Relaxed structures from a DFT study of these cases:
- (cyclopentadienyl)tris(dimethylamido)hafnium adsorbed on a full inhibitor layer of pyridine (bound by pyridine → C5H4N* + ½ H2; 4.7 per nm²) on bare Cu(111)
- the reaction HfCp(NMe2)3 → C11H22HfN3* + H* (by C-H scission; HfCp(NMe2)3 = (cyclopentadienyl)tris(dimethylamido)hafnium) at a full inhibitor layer of pyridine (bound by pyridine → C5H4N* + ½ H2; 4.7 per nm²) on bare Cu(111)
- the reaction HfCp(NMe2)3 → Hf(C5H5)(NMe2)2* + NMe2* (HfCp(NMe2)3 = (cyclopentadienyl)tris(dimethylamido)hafnium) at a full inhibitor layer of pyridine (bound by pyridine → C5H4N* + ½ H2; 4.7 per nm²) on bare Cu(111)
- the reaction [C5H4N]* + HfCp(NMe2)3 → NMe2* + [C5H4N]Hf(C5H5)(NMe2)2* (HfCp(NMe2)3 = (cyclopentadienyl)tris(dimethylamido)hafnium) at a full inhibitor layer of pyridine (bound by pyridine → C5H4N* + ½ H2; 4.7 per nm²) on bare Cu(111)
- (cyclopentadienyl)tris(dimethylamido)hafnium adsorbed on a full inhibitor layer of pyridine (bound by pyridine → C5H4N* + ½ H2; 4.7 per nm²), less one molecule per cell, on bare Cu(111)
- the reaction HfCp(NMe2)3 → C11H22HfN3* + H* (by C-H scission; HfCp(NMe2)3 = (cyclopentadienyl)tris(dimethylamido)hafnium) at a full inhibitor layer of pyridine (bound by pyridine → C5H4N* + ½ H2; 4.7 per nm²), less one molecule per cell, on bare Cu(111)
- the reaction HfCp(NMe2)3 → Hf(C5H5)(NMe2)2* + NMe2* (HfCp(NMe2)3 = (cyclopentadienyl)tris(dimethylamido)hafnium) at a full inhibitor layer of pyridine (bound by pyridine → C5H4N* + ½ H2; 4.7 per nm²), less one molecule per cell, on bare Cu(111)
- the reaction [C5H4N]* + HfCp(NMe2)3 → NMe2* + [C5H4N]Hf(C5H5)(NMe2)2* (HfCp(NMe2)3 = (cyclopentadienyl)tris(dimethylamido)hafnium) at a full inhibitor layer of pyridine (bound by pyridine → C5H4N* + ½ H2; 4.7 per nm²), less one molecule per cell, on bare Cu(111)

They can include metastable forms and reference structures, such as a clean host or a free molecule. Learned potentials proposed many of the starting structures, and made any amorphous part.

A slab (C46Cu108H51HfN10), relaxed in r2SCAN+rVV10 with the first 54 atoms held:
216
Lattice="13.0813 0 0 -6.5407 11.3288 0 0 0 30" pbc="T T F"
Cu 2.907 0 6
Cu 7.267 0 6
Cu 11.628 0 6
Cu 0.727 1.259 6
Cu 5.087 1.259 6
Cu 9.448 1.259 6
Cu -1.454 2.518 6
Cu 2.907 2.518 6
Cu 7.267 2.518 6
Cu 0.727 3.776 6
Cu 5.087 3.776 6
Cu 9.448 3.776 6
Cu -1.454 5.035 6
Cu 2.907 5.035 6
Cu 7.267 5.035 6
Cu -3.634 6.294 6
Cu 0.727 6.294 6
Cu 5.087 6.294 6
Cu -1.454 7.553 6
Cu 2.907 7.553 6
Cu 7.267 7.553 6
Cu -3.634 8.811 6
Cu 0.727 8.811 6
Cu 5.087 8.811 6
Cu -5.814 10.07 6
Cu -1.453 10.07 6
Cu 2.907 10.07 6
Cu 1.454 0 8.056
Cu 5.814 0 8.056
Cu 10.174 0 8.056
Cu -0.727 1.259 8.056
Cu 3.634 1.259 8.056
Cu 7.994 1.259 8.056
Cu 1.454 2.518 8.056
Cu 5.814 2.518 8.056
Cu 10.174 2.518 8.056
Cu -0.727 3.776 8.056
Cu 3.634 3.776 8.056
Cu 7.994 3.776 8.056
Cu -2.907 5.035 8.056
Cu 1.454 5.035 8.056
Cu 5.814 5.035 8.056
Cu -0.727 6.294 8.056
Cu 3.634 6.294 8.056
Cu 7.994 6.294 8.056
Cu -2.907 7.553 8.056
Cu 1.454 7.553 8.056
Cu 5.814 7.553 8.056
Cu -5.087 8.811 8.056
Cu -0.727 8.811 8.056
Cu 3.634 8.811 8.056
Cu -2.907 10.07 8.056
Cu 1.454 10.07 8.056
Cu 5.814 10.07 8.056
Cu 2.176 1.249 10.049
Cu 0.003 0.021 10.099
Cu 8.705 0.008 10.139
Cu 6.545 1.238 10.054
Cu 10.897 1.24 10.135
Cu 8.741 2.498 10.106
Cu 2.186 3.764 10.135
Cu 6.522 3.776 10.138
Cu 10.899 3.77 10.054
Cu 0.003 5.011 10.101
Cu 4.36 5 10.092
Cu 8.714 5.006 10.139
Cu -2.213 6.301 10.098
Cu 2.158 6.278 10.075
Cu 8.698 7.526 10.051
Cu -0.013 7.56 10.098
Cu 4.377 7.554 10.094
Cu -2.177 8.785 10.117
Cu 2.159 8.808 10.078
Cu 6.531 8.787 10.143
Cu -4.394 10.052 10.072
Cu 4.384 10.06 10.105
Cu -2.165 11.31 10.089
Cu -0.003 2.513 10.16
Cu 4.369 2.495 10.153
Cu 6.523 6.263 10.153
Cu -0.012 10.05 10.154
Cu 7.291 2.478 12.045
Cu 2.891 7.565 12.038
Cu -3.642 11.271 12.033
Cu 2.936 2.41 12.133
Cu -1.482 5.066 12.051
Cu 2.891 5.102 12.129
Cu 0.691 6.314 12.11
Cu -3.696 8.798 12.056
Cu 2.932 10.046 12.074
Cu -5.807 10.102 12.136
Cu 7.23 -0.001 12.215
Cu 11.687 0.041 12.157
Cu 9.4 1.14 12.222
Cu 5.149 1.209 12.156
Cu 0.802 1.278 12.2
Cu -1.458 2.582 12.156
Cu 9.516 3.763 12.175
Cu 0.702 3.886 12.222
Cu 7.266 4.901 12.222
Cu 5.035 6.263 12.153
Cu 9.416 6.331 12.156
Cu -1.484 7.489 12.214
Cu 7.276 7.534 12.171
Cu 5.073 8.73 12.22
Cu 0.811 8.838 12.194
Cu -1.561 9.95 12.175
Cu 5.086 3.668 12.257
C 1.83 2.136 13.821
C 10.448 2.876 13.825
C 4.031 5.545 13.79
C 8.063 6.819 13.85
C 6.039 0.322 13.851
C 5.628 10.713 13.921
C -0.643 7.454 13.975
N -1.328 10.575 14.042
N 9.739 1.732 14.092
N 1.219 3.34 14.067
N 4.619 4.346 14.11
N 7.737 5.505 14.076
N 0.462 8.252 14.07
N 5.481 9.361 14.078
H 3.091 7.298 14.586
H 2.808 0.461 14.74
H -1.504 4.458 14.712
C 3.56 6.354 14.839
H -4.369 8.637 14.779
H -0.474 1.218 14.947
C 2.325 1.414 14.921
H 7.036 1.93 14.85
C 10.982 3.579 14.916
C 8.482 7.59 14.948
C 12.501 0.146 15.05
C 6.391 1.07 14.987
H -2.076 6.338 15.117
C -1.167 6.923 15.166
C 1.039 8.517 15.247
H 1.903 9.178 15.215
C -1.785 10.235 15.244
C 9.556 1.298 15.337
C 1.099 3.824 15.304
C 7.861 4.958 15.286
H 5.592 7.693 15.277
C 5.686 8.771 15.258
H -2.421 9.357 15.281
H 9.014 0.362 15.437
H 7.633 3.899 15.362
C 4.754 3.977 15.384
H 0.642 4.804 15.396
H 5.191 3.003 15.552
C 5.908 0.733 16.243
C 2.178 1.897 16.212
C 10.767 3.155 16.219
C 3.722 5.983 16.164
C 8.567 7.038 16.218
C 6.164 10.87 16.279
C 10.03 1.996 16.443
C 1.546 3.12 16.413
C 4.343 4.771 16.444
C 8.265 5.691 16.393
C -0.563 7.177 16.389
C 0.572 7.983 16.437
C 6.03 9.491 16.392
C -1.461 10.954 16.385
H 3.369 6.631 16.961
H 12.991 0.143 17.135
H 2.56 1.327 17.054
H 6.164 1.341 17.106
H -1.9 3.716 17.051
H -4.205 7.647 17.061
H -0.979 6.762 17.303
H 6.204 8.97 17.327
H -1.849 10.648 17.349
H 9.841 1.627 17.446
H 1.43 3.546 17.403
H 8.343 5.209 17.36
H 1.069 8.216 17.37
H 4.487 4.425 17.461
H 8.002 0.068 17.557
H 3.848 10.192 17.717
H 7.684 2.794 18.343
C 1.744 10.652 18.284
C 3.003 10.017 18.37
H 11.664 0.597 18.839
H 9.883 3.605 19.05
C 0.914 10.127 19.299
H 6.845 1.602 19.36
C 7.565 2.422 19.376
C 2.952 9.092 19.442
H -0.111 10.405 19.497
H 6.294 10.829 19.592
C 12.206 0.389 19.765
H 3.763 8.457 19.768
H -0.197 1.24 19.936
N 8.828 2.001 19.943
C 9.735 3.131 20.034
H 7.119 3.239 19.963
C 1.662 9.162 20.017
H 10.706 2.818 20.417
Hf 9.297 0.09 20.501
H 9.337 3.908 20.705
N 11.294 0.214 20.874
H 1.307 8.586 20.858
C 12.004 0.041 22.122
H 6.116 10.483 22.101
H -0.433 0.907 22.335
N 2.014 11.316 22.394
H 7.697 1.896 22.467
H 2.775 9.378 22.713
H 4.761 11.261 22.948
C 7.76 0.99 23.071
C 2.13 10.117 23.196
H 6.736 0.636 23.268
H 1.153 9.643 23.382
H 8.2 1.257 24.043
H 2.573 10.339 24.179

A slab (C46Cu108H51HfN10), relaxed in r2SCAN+rVV10 with the first 54 atoms held:
216
Lattice="13.0813 0 0 -6.5407 11.3288 0 0 0 30" pbc="T T F"
Cu 2.907 0 6
Cu 7.267 0 6
Cu 11.628 0 6
Cu 0.727 1.259 6
Cu 5.087 1.259 6
Cu 9.448 1.259 6
Cu -1.454 2.518 6
Cu 2.907 2.518 6
Cu 7.267 2.518 6
Cu 0.727 3.776 6
Cu 5.087 3.776 6
Cu 9.448 3.776 6
Cu -1.454 5.035 6
Cu 2.907 5.035 6
Cu 7.267 5.035 6
Cu -3.634 6.294 6
Cu 0.727 6.294 6
Cu 5.087 6.294 6
Cu -1.454 7.553 6
Cu 2.907 7.553 6
Cu 7.267 7.553 6
Cu -3.634 8.811 6
Cu 0.727 8.811 6
Cu 5.087 8.811 6
Cu -5.814 10.07 6
Cu -1.453 10.07 6
Cu 2.907 10.07 6
Cu 1.454 0 8.056
Cu 5.814 0 8.056
Cu 10.174 0 8.056
Cu -0.727 1.259 8.056
Cu 3.634 1.259 8.056
Cu 7.994 1.259 8.056
Cu 1.454 2.518 8.056
Cu 5.814 2.518 8.056
Cu 10.174 2.518 8.056
Cu -0.727 3.776 8.056
Cu 3.634 3.776 8.056
Cu 7.994 3.776 8.056
Cu -2.907 5.035 8.056
Cu 1.454 5.035 8.056
Cu 5.814 5.035 8.056
Cu -0.727 6.294 8.056
Cu 3.634 6.294 8.056
Cu 7.994 6.294 8.056
Cu -2.907 7.553 8.056
Cu 1.454 7.553 8.056
Cu 5.814 7.553 8.056
Cu -5.087 8.811 8.056
Cu -0.727 8.811 8.056
Cu 3.634 8.811 8.056
Cu -2.907 10.07 8.056
Cu 1.454 10.07 8.056
Cu 5.814 10.07 8.056
Cu 2.175 1.247 10.046
Cu 6.545 1.238 10.046
Cu 8.701 7.526 10.042
Cu 0.002 0.018 10.091
Cu 8.707 0.004 10.127
Cu 10.901 1.24 10.133
Cu 4.363 2.489 10.142
Cu 8.743 2.495 10.099
Cu 2.183 3.76 10.134
Cu 6.524 3.775 10.131
Cu 10.897 3.77 10.051
Cu 0 5.007 10.098
Cu 4.359 4.998 10.087
Cu 8.71 5.008 10.136
Cu -2.212 6.302 10.1
Cu 2.163 6.273 10.07
Cu 6.519 6.262 10.146
Cu -0.015 7.556 10.095
Cu 4.376 7.551 10.094
Cu -2.175 8.784 10.122
Cu 2.157 8.802 10.074
Cu 6.528 8.79 10.132
Cu -4.394 10.05 10.068
Cu -0.015 10.045 10.148
Cu 4.383 10.059 10.1
Cu -2.165 11.307 10.087
Cu -0.005 2.512 10.156
Cu 7.3 2.479 12.037
Cu 2.888 7.555 12.04
Cu -3.695 8.802 12.049
Cu -3.645 11.272 12.03
Cu 5.155 1.209 12.14
Cu 2.929 2.404 12.135
Cu -1.482 5.069 12.051
Cu 2.892 5.088 12.125
Cu 0.7 6.305 12.089
Cu 7.276 7.541 12.139
Cu 2.932 10.037 12.064
Cu -5.81 10.103 12.13
Cu 11.693 0.035 12.153
Cu 9.411 1.129 12.205
Cu 0.795 1.274 12.183
Cu -1.46 2.59 12.155
Cu 5.089 3.655 12.223
Cu 9.508 3.767 12.161
Cu 0.696 3.881 12.228
Cu 7.258 4.907 12.227
Cu 5.03 6.255 12.155
Cu 9.413 6.335 12.15
Cu -1.484 7.492 12.226
Cu 5.072 8.723 12.21
Cu 0.808 8.834 12.19
Cu -1.563 9.957 12.192
Cu 0.695 11.323 12.184
C 6.043 0.369 13.82
C 1.831 2.121 13.82
C 10.411 2.9 13.812
C 4.081 5.506 13.788
C 8.078 6.848 13.818
C 5.627 10.696 13.917
C -0.677 7.505 13.999
N 9.771 1.714 14.066
N 1.183 3.304 14.075
N 4.614 4.274 14.074
N 7.692 5.556 14.082
N 0.46 8.262 14.068
N 5.467 9.345 14.071
N -1.333 10.636 14.056
H 3.138 7.233 14.632
H 2.801 0.435 14.729
H -1.699 4.572 14.721
H -4.327 8.683 14.695
H 7.198 1.905 14.763
C 6.541 1.061 14.936
C 2.287 1.37 14.918
C 10.849 3.652 14.914
C 3.574 6.266 14.857
C 8.477 7.653 14.899
H -0.529 1.203 14.963
C 12.431 0.131 15.063
H -2.122 6.446 15.18
C -1.187 6.991 15.204
C 1.081 8.495 15.23
H 1.967 9.125 15.175
C 9.583 1.273 15.308
C 0.988 3.738 15.321
C 4.662 3.819 15.327
C 7.729 5.064 15.321
H 5.504 7.68 15.281
C 5.592 8.758 15.265
C -1.703 10.293 15.288
H 9.11 0.3 15.403
H 7.444 4.024 15.436
H 0.502 4.703 15.425
H -2.379 9.449 15.367
H 5.055 2.82 15.458
C 6.21 0.675 16.227
C 2.067 1.804 16.217
C 10.6 3.231 16.212
C 3.656 5.815 16.164
C 8.482 7.157 16.193
C 5.984 10.863 16.311
C 9.957 2.016 16.421
C 1.399 3.005 16.427
C 4.218 4.567 16.407
C 8.112 5.834 16.412
C -0.534 7.203 16.408
C 0.634 7.962 16.428
C 5.836 9.485 16.42
C -1.221 10.95 16.412
H 3.273 6.42 16.979
H -4.308 7.792 17.025
H 2.42 1.213 17.057
H 6.644 1.19 17.079
H -2.165 3.839 17.056
H 12.724 0.145 17.185
H -0.937 6.794 17.331
H 1.172 8.157 17.346
H 9.76 1.645 17.42
H 1.223 3.392 17.424
H 4.287 4.159 17.409
H 8.116 5.403 17.404
H 5.925 8.971 17.37
H -1.524 10.625 17.401
H 6.861 3.271 17.825
H 0.872 10.507 18.05
H 3.545 10.627 18.058
H 5.248 1.656 18.713
H -1.148 2.23 18.672
H 8.392 3.522 18.675
C 7.331 3.315 18.821
C 1.509 10.319 18.901
C 2.92 10.391 18.909
H 11.672 0.549 19.145
H 6.878 4.172 19.346
C 11.657 1.574 19.512
N 7.151 2.083 19.558
C 5.745 1.755 19.69
H 10.595 4.003 19.805
N 10.361 1.91 20.053
H 5.609 0.814 20.233
H 5.203 2.534 20.249
C 1.084 9.975 20.205
C 3.368 10.068 20.216
H -0.635 1.676 20.273
Hf 8.604 0.936 20.423
H 0.061 9.845 20.53
H 4.397 10.043 20.546
C 10.378 3.263 20.591
H 9.414 3.525 21.035
C 2.237 9.811 21.016
H -1.937 3.376 21.373
H 2.24 9.556 22.064
H 6.547 2.493 22.236
N 8.298 1.353 22.406
H 10.065 0.352 22.957
C 7.21 2.091 23.004
C 9.209 0.858 23.415
H 7.582 2.937 23.604
H 6.606 1.464 23.681
H 9.607 1.678 24.031
H 8.725 0.143 24.101

A slab (C46Cu108H51HfN10), relaxed in r2SCAN+rVV10 with the first 54 atoms held:
216
Lattice="13.0813 0 0 -6.5407 11.3288 0 0 0 30" pbc="T T F"
Cu 2.907 0 6
Cu 7.267 0 6
Cu 11.628 0 6
Cu 0.727 1.259 6
Cu 5.087 1.259 6
Cu 9.448 1.259 6
Cu -1.454 2.518 6
Cu 2.907 2.518 6
Cu 7.267 2.518 6
Cu 0.727 3.776 6
Cu 5.087 3.776 6
Cu 9.448 3.776 6
Cu -1.454 5.035 6
Cu 2.907 5.035 6
Cu 7.267 5.035 6
Cu -3.634 6.294 6
Cu 0.727 6.294 6
Cu 5.087 6.294 6
Cu -1.454 7.553 6
Cu 2.907 7.553 6
Cu 7.267 7.553 6
Cu -3.634 8.811 6
Cu 0.727 8.811 6
Cu 5.087 8.811 6
Cu -5.814 10.07 6
Cu -1.453 10.07 6
Cu 2.907 10.07 6
Cu 1.454 0 8.056
Cu 5.814 0 8.056
Cu 10.174 0 8.056
Cu -0.727 1.259 8.056
Cu 3.634 1.259 8.056
Cu 7.994 1.259 8.056
Cu 1.454 2.518 8.056
Cu 5.814 2.518 8.056
Cu 10.174 2.518 8.056
Cu -0.727 3.776 8.056
Cu 3.634 3.776 8.056
Cu 7.994 3.776 8.056
Cu -2.907 5.035 8.056
Cu 1.454 5.035 8.056
Cu 5.814 5.035 8.056
Cu -0.727 6.294 8.056
Cu 3.634 6.294 8.056
Cu 7.994 6.294 8.056
Cu -2.907 7.553 8.056
Cu 1.454 7.553 8.056
Cu 5.814 7.553 8.056
Cu -5.087 8.811 8.056
Cu -0.727 8.811 8.056
Cu 3.634 8.811 8.056
Cu -2.907 10.07 8.056
Cu 1.454 10.07 8.056
Cu 5.814 10.07 8.056
Cu 6.534 1.238 10.047
Cu 10.906 3.765 10.044
Cu 4.369 7.543 10.048
Cu 8.702 7.526 10.048
Cu 2.145 1.239 10.076
Cu 10.897 1.243 10.145
Cu 4.348 2.491 10.147
Cu 8.732 2.494 10.087
Cu 2.182 3.771 10.138
Cu 6.511 3.772 10.119
Cu 0.013 5.012 10.097
Cu 4.357 5.005 10.096
Cu 8.699 5.011 10.112
Cu -2.203 6.308 10.111
Cu 2.172 6.305 10.1
Cu -0.011 7.559 10.1
Cu -2.157 8.784 10.125
Cu 2.168 8.816 10.063
Cu -4.388 10.04 10.076
Cu -0.012 10.06 10.138
Cu 4.391 10.095 10.095
Cu -2.17 11.309 10.089
Cu 0.001 2.505 10.187
Cu 6.521 6.27 10.152
Cu 6.546 8.781 10.162
Cu -6.522 11.317 10.154
Cu 2.165 11.325 10.166
Cu 7.27 2.477 12.024
Cu -1.467 5.063 12.04
Cu -3.627 8.748 12.037
Cu -3.649 11.264 12.019
Cu 2.884 2.395 12.13
Cu 9.481 3.783 12.095
Cu 2.89 5.119 12.13
Cu 0.711 6.321 12.112
Cu 5.043 6.31 12.146
Cu 9.423 6.298 12.134
Cu 2.921 7.6 12.081
Cu 5.109 8.803 12.135
Cu 0.798 8.866 12.123
Cu 2.977 10.076 12.133
Cu 7.217 0.009 12.208
Cu 11.702 0.06 12.223
Cu 5.128 1.215 12.151
Cu 9.392 1.155 12.229
Cu -1.502 2.605 12.174
Cu 5.04 3.667 12.222
Cu 0.689 3.885 12.236
Cu 7.206 4.889 12.198
Cu 7.299 7.476 12.231
Cu -5.738 9.939 12.214
Cu -1.557 9.959 12.202
Cu 0.728 1.263 12.334
Cu -1.453 7.471 12.3
H 3.668 8.841 13.074
C 5.996 0.385 13.84
C 10.251 3.033 13.79
C 4.098 5.614 13.785
C 8.307 6.552 13.827
C 12.768 0.199 13.944
C 1.956 2.273 13.88
C -0.53 7.536 14.047
N 0.533 8.394 14.014
N 9.62 1.852 14.087
N 1.189 3.388 14.1
N 4.587 4.361 14.052
N 7.609 5.4 14.091
N 7.033 10.43 14.109
N -1.347 10.627 14.085
H -1.868 4.743 14.618
H 3.157 7.336 14.657
H -3.503 8.031 14.682
H 3.121 0.744 14.835
H 7.053 1.992 14.768
C 10.679 3.835 14.861
C 3.575 6.359 14.859
C -4.139 7.183 14.908
H 2.009 9.463 14.947
C 6.432 1.125 14.952
C 2.497 1.614 14.996
H 11.856 1.817 15
C 12.398 0.896 15.104
C 1.194 8.764 15.113
C 9.412 1.478 15.348
C 0.937 3.828 15.332
C 4.599 3.884 15.295
C 7.51 4.92 15.326
C -0.892 7.038 15.312
H -4.957 9.205 15.339
C -5.613 10.061 15.314
C -1.721 10.298 15.318
H 4.965 2.874 15.412
H 6.99 3.978 15.436
H 0.349 4.737 15.405
H -1.753 6.391 15.395
H -2.368 9.433 15.41
H 8.927 0.516 15.476
H 4.805 9.197 15.479
C 6.079 0.767 16.246
C 10.422 3.476 16.175
C 3.595 5.865 16.15
C 8.8 6.717 16.208
C 2.238 2.067 16.279
H 5.895 7.565 16.32
C 12.774 0.467 16.363
C 9.763 2.275 16.43
C 4.151 4.613 16.382
C 8.054 5.566 16.429
C 0.875 8.27 16.366
C 4.263 9.363 16.405
H 3.488 10.112 16.425
C -1.296 10.999 16.439
C 1.429 3.183 16.457
C -0.196 7.388 16.46
C -5.998 10.705 16.477
H -2.351 4.122 16.992
H 3.177 6.455 16.96
H -3.793 7.23 17.033
H 6.437 1.346 17.093
H 2.667 1.553 17.134
H 12.461 1.026 17.24
H 1.451 8.561 17.237
H 9.536 1.955 17.44
H 1.21 3.579 17.443
H 4.189 4.175 17.372
H 7.93 5.142 17.418
H -0.491 6.983 17.425
C 5.708 7.79 17.371
H -5.624 10.361 17.434
H -1.613 10.687 17.428
N 4.564 8.705 17.511
H 2.05 10.95 17.634
H 6.604 8.246 17.797
H 5.531 6.848 17.887
C 2.291 10.808 18.676
H 10.801 0.502 18.904
H 2.788 5.243 18.924
H 4.324 6.018 19.34
H 0.538 9.654 19.385
C 3.442 11.288 19.355
Hf 3.669 8.811 19.476
H 6.327 10.023 19.53
H 0.689 6.27 19.605
C 1.479 10.132 19.61
C 3.296 5.858 19.679
N 2.601 7.119 19.894
H 7.417 8.814 20.225
C 1.257 6.843 20.354
C 6.479 9.366 20.393
H 3.344 5.271 20.608
H 0.71 7.76 20.564
N 5.357 8.463 20.558
C 3.331 10.907 20.716
C 2.12 10.185 20.87
H 1.27 6.239 21.273
H 6.629 10.003 21.279
H 4.049 11.116 21.494
H 6.439 6.974 21.591
C 5.543 7.603 21.706
H 4.682 6.948 21.838
H 1.761 9.744 21.788
H 5.674 8.182 22.633

A slab (C46Cu108H51HfN10), relaxed in r2SCAN+rVV10 with the first 54 atoms held:
216
Lattice="13.0813 0 0 -6.5407 11.3288 0 0 0 30" pbc="T T F"
Cu 2.907 0 6
Cu 7.267 0 6
Cu 11.628 0 6
Cu 0.727 1.259 6
Cu 5.087 1.259 6
Cu 9.448 1.259 6
Cu -1.454 2.518 6
Cu 2.907 2.518 6
Cu 7.267 2.518 6
Cu 0.727 3.776 6
Cu 5.087 3.776 6
Cu 9.448 3.776 6
Cu -1.454 5.035 6
Cu 2.907 5.035 6
Cu 7.267 5.035 6
Cu -3.634 6.294 6
Cu 0.727 6.294 6
Cu 5.087 6.294 6
Cu -1.454 7.553 6
Cu 2.907 7.553 6
Cu 7.267 7.553 6
Cu -3.634 8.811 6
Cu 0.727 8.811 6
Cu 5.087 8.811 6
Cu -5.814 10.07 6
Cu -1.453 10.07 6
Cu 2.907 10.07 6
Cu 1.454 0 8.056
Cu 5.814 0 8.056
Cu 10.174 0 8.056
Cu -0.727 1.259 8.056
Cu 3.634 1.259 8.056
Cu 7.994 1.259 8.056
Cu 1.454 2.518 8.056
Cu 5.814 2.518 8.056
Cu 10.174 2.518 8.056
Cu -0.727 3.776 8.056
Cu 3.634 3.776 8.056
Cu 7.994 3.776 8.056
Cu -2.907 5.035 8.056
Cu 1.454 5.035 8.056
Cu 5.814 5.035 8.056
Cu -0.727 6.294 8.056
Cu 3.634 6.294 8.056
Cu 7.994 6.294 8.056
Cu -2.907 7.553 8.056
Cu 1.454 7.553 8.056
Cu 5.814 7.553 8.056
Cu -5.087 8.811 8.056
Cu -0.727 8.811 8.056
Cu 3.634 8.811 8.056
Cu -2.907 10.07 8.056
Cu 1.454 10.07 8.056
Cu 5.814 10.07 8.056
Cu 2.175 1.249 10.048
Cu 6.545 1.241 10.05
Cu 8.698 7.53 10.048
Cu 0.006 0.019 10.099
Cu 10.901 1.243 10.138
Cu 4.367 2.492 10.149
Cu 8.741 2.498 10.103
Cu 2.186 3.766 10.14
Cu 6.523 3.777 10.134
Cu 10.896 3.77 10.058
Cu 0.003 5.008 10.1
Cu 4.357 5.001 10.095
Cu 8.713 5.006 10.143
Cu -2.214 6.302 10.097
Cu 2.168 6.287 10.093
Cu -0.012 7.557 10.089
Cu 4.38 7.551 10.09
Cu -2.177 8.792 10.12
Cu 2.15 8.806 10.057
Cu -4.4 10.053 10.074
Cu 4.384 10.065 10.107
Cu -2.164 11.311 10.092
Cu 2.169 11.324 10.143
Cu -0.002 2.514 10.167
Cu 6.523 6.266 10.152
Cu 6.518 8.792 10.164
Cu -0.014 10.051 10.151
Cu 7.295 2.477 12.041
Cu -3.643 11.276 12.033
Cu 2.936 2.408 12.133
Cu -1.481 5.069 12.054
Cu 2.898 5.104 12.15
Cu 0.691 6.312 12.103
Cu 5.048 6.251 12.147
Cu 2.88 7.559 12.06
Cu -3.691 8.806 12.05
Cu 2.917 10.053 12.1
Cu 7.232 0 12.196
Cu 11.705 0.048 12.16
Cu 9.412 1.138 12.202
Cu 5.152 1.208 12.157
Cu 0.803 1.283 12.207
Cu -1.453 2.594 12.168
Cu 5.078 3.659 12.235
Cu 9.515 3.76 12.185
Cu 0.707 3.888 12.236
Cu 7.257 4.896 12.222
Cu 9.411 6.333 12.155
Cu -1.494 7.495 12.194
Cu 7.283 7.533 12.173
Cu 0.769 8.839 12.166
Cu -1.567 9.966 12.204
Cu -5.802 10.106 12.158
Cu 5.08 8.727 12.285
H 3.438 8.781 13.042
C 6.06 0.362 13.842
C 1.867 2.147 13.831
C 10.426 2.868 13.84
C 4.142 5.567 13.818
C 8.149 6.774 13.828
C -0.66 7.468 13.949
C 5.782 10.748 13.91
N 0.462 8.242 14.048
N 9.773 1.685 14.071
N 1.227 3.335 14.084
N 4.609 4.304 14.08
N 7.697 5.501 14.08
N 5.73 9.393 14.079
N -1.306 10.623 14.078
H 2.842 0.465 14.742
H 3.329 7.34 14.704
H -4.143 8.55 14.727
H 7.183 1.923 14.783
H -1.627 4.485 14.783
H -0.519 1.289 14.943
C 2.337 1.407 14.929
C 3.711 6.348 14.906
C 8.603 7.535 14.918
C 12.539 0.211 15.047
C 6.531 1.075 14.958
C 10.901 3.573 14.956
H -2.097 6.351 15.078
C -1.177 6.915 15.13
C 1.067 8.455 15.221
H 1.942 9.1 15.187
C 9.605 1.204 15.3
C 1.054 3.784 15.328
C 4.658 3.835 15.328
C 7.721 4.987 15.308
H 5.878 7.74 15.298
C 5.921 8.823 15.272
C -1.677 10.281 15.309
H 9.118 0.237 15.374
H 4.994 2.813 15.438
H 7.38 3.962 15.409
H 0.576 4.753 15.428
H -2.331 9.42 15.39
C 6.173 0.711 16.248
C 2.139 1.855 16.226
C 10.683 3.108 16.246
C 3.797 5.878 16.206
C 8.596 7.018 16.206
C -0.543 7.109 16.346
C 6.179 10.96 16.291
C 10.02 1.899 16.43
C 1.479 3.061 16.435
C 4.29 4.597 16.426
C 8.154 5.716 16.409
C 0.611 7.889 16.401
C 6.162 9.575 16.409
C -1.23 10.963 16.433
H 3.475 6.493 17.041
H -4.147 7.622 17.043
H 2.501 1.27 17.066
H 6.559 1.266 17.098
H -2.039 3.674 17.099
H 12.881 0.26 17.161
H -0.95 6.66 17.247
H 1.134 8.06 17.335
H 3.421 9.361 17.348
H 9.854 1.478 17.414
H 1.32 3.459 17.43
H 4.362 4.181 17.424
H 8.145 5.262 17.393
H 6.333 9.078 17.358
H -1.545 10.645 17.42
H 1.002 10.301 18.064
C 3.213 10.026 18.175
H 4.999 7.687 18.441
H 1.063 5.994 18.522
C 1.938 10.52 18.557
H -0.609 7.864 19.084
H 5.232 10.348 19.055
C 4.175 10.565 19.063
H 2.572 5.951 19.446
C 5.167 7.334 19.448
C 1.507 6.186 19.511
C 8.661 0.036 19.679
H 6.006 6.678 19.656
N 1.316 7.553 19.944
C 10.045 0.067 19.985
C -0.089 7.896 20.053
H 7.88 0.558 20.213
H 1.041 5.477 20.215
N 4.339 7.719 20.435
Hf 2.674 9.012 20.387
H -0.209 8.909 20.455
H -0.618 7.212 20.734
H 10.511 0.612 20.793
H 4.434 5.994 21.648
C 4.606 7.074 21.719
H 5.648 7.233 22.018
N 2.115 9.493 22.304
H 9.102 0.215 22.474
H 3.963 7.483 22.498
H 1.444 7.509 22.571
C 1.521 8.447 23.124
C 2.149 10.726 23.061
H 1.14 11.02 23.39
H 0.51 8.728 23.457
H 2.116 8.261 24.032
H 2.76 10.624 23.97
